Relaxed crystal structures

Mn2AgZn9 (P4/mmm), relaxed in r2SCAN:
{"group": "P4/mmm", "cell": {"a": 3.849, "c": 11.517}, "sites": [["Mn", "2g", 0, 0, 0.3388], ["Ag", "1a", 0, 0, 0], ["Zn", "1c", 0.5, 0.5, 0], ["Zn", "2e", 0, 0.5, 0.5], ["Zn", "2h", 0.5, 0.5, 0.3306], ["Zn", "4i", 0, 0.5, 0.1735]]}

MnRhZn6 (Fm-3m), relaxed in r2SCAN:
{"group": "Fm-3m", "cell": {"a": 7.575}, "sites": [["Mn", "4a", 0, 0, 0], ["Rh", "4b", 0.5, 0.5, 0.5], ["Zn", "24d", 0, 0.25, 0.25]]}

Zr6MnZn5 (Immm), relaxed in r2SCAN:
{"group": "Immm", "cell": {"a": 4.673, "b": 6.621, "c": 13.95}, "sites": [["Zr", "4g", 0, 0.2409, 0], ["Zr", "8l", 0, 0.256, 0.3381], ["Mn", "2b", 0, 0.5, 0.5], ["Zn", "2c", 0.5, 0.5, 0], ["Zn", "4i", 0, 0, 0.1714], ["Zn", "4j", 0.5, 0, 0.333]]}

Mg2CoZn3 (R-3m), relaxed in r2SCAN:
{"group": "R-3m", "cell": {"a": 5.06, "c": 12.283}, "sites": [["Mg", "6c", 0, 0, 0.3708], ["Co", "3a", 0, 0, 0], ["Zn", "9d", 0.5, 0, 0.5]]}

NpRh4Zn3 (P4/mmm), relaxed in r2SCAN:
{"group": "P4/mmm", "cell": {"a": 4.363, "c": 6.244}, "sites": [["Np", "1a", 0, 0, 0], ["Rh", "4i", 0, 0.5, 0.2642], ["Zn", "1b", 0, 0, 0.5], ["Zn", "1c", 0.5, 0.5, 0], ["Zn", "1d", 0.5, 0.5, 0.5]]}

MnRhZn6 (P4/mmm), relaxed in r2SCAN:
{"group": "P4/mmm", "cell": {"a": 3.785, "c": 7.603}, "sites": [["Mn", "1a", 0, 0, 0], ["Rh", "1b", 0, 0, 0.5], ["Zn", "1c", 0.5, 0.5, 0], ["Zn", "1d", 0.5, 0.5, 0.5], ["Zn", "4i", 0, 0.5, 0.2514]]}

Zr6MnZn5 (P4/mmm), relaxed in r2SCAN:
{"group": "P4/mmm", "cell": {"a": 3.32, "c": 20.059}, "sites": [["Mn", "1a", 0, 0, 0], ["Zn", "2g", 0, 0, 0.1687], ["Zn", "2g", 0, 0, 0.3345], ["Zn", "1b", 0, 0, 0.5], ["Zr", "2h", 0.5, 0.5, 0.0841], ["Zr", "2h", 0.5, 0.5, 0.2513], ["Zr", "2h", 0.5, 0.5, 0.4171]]}
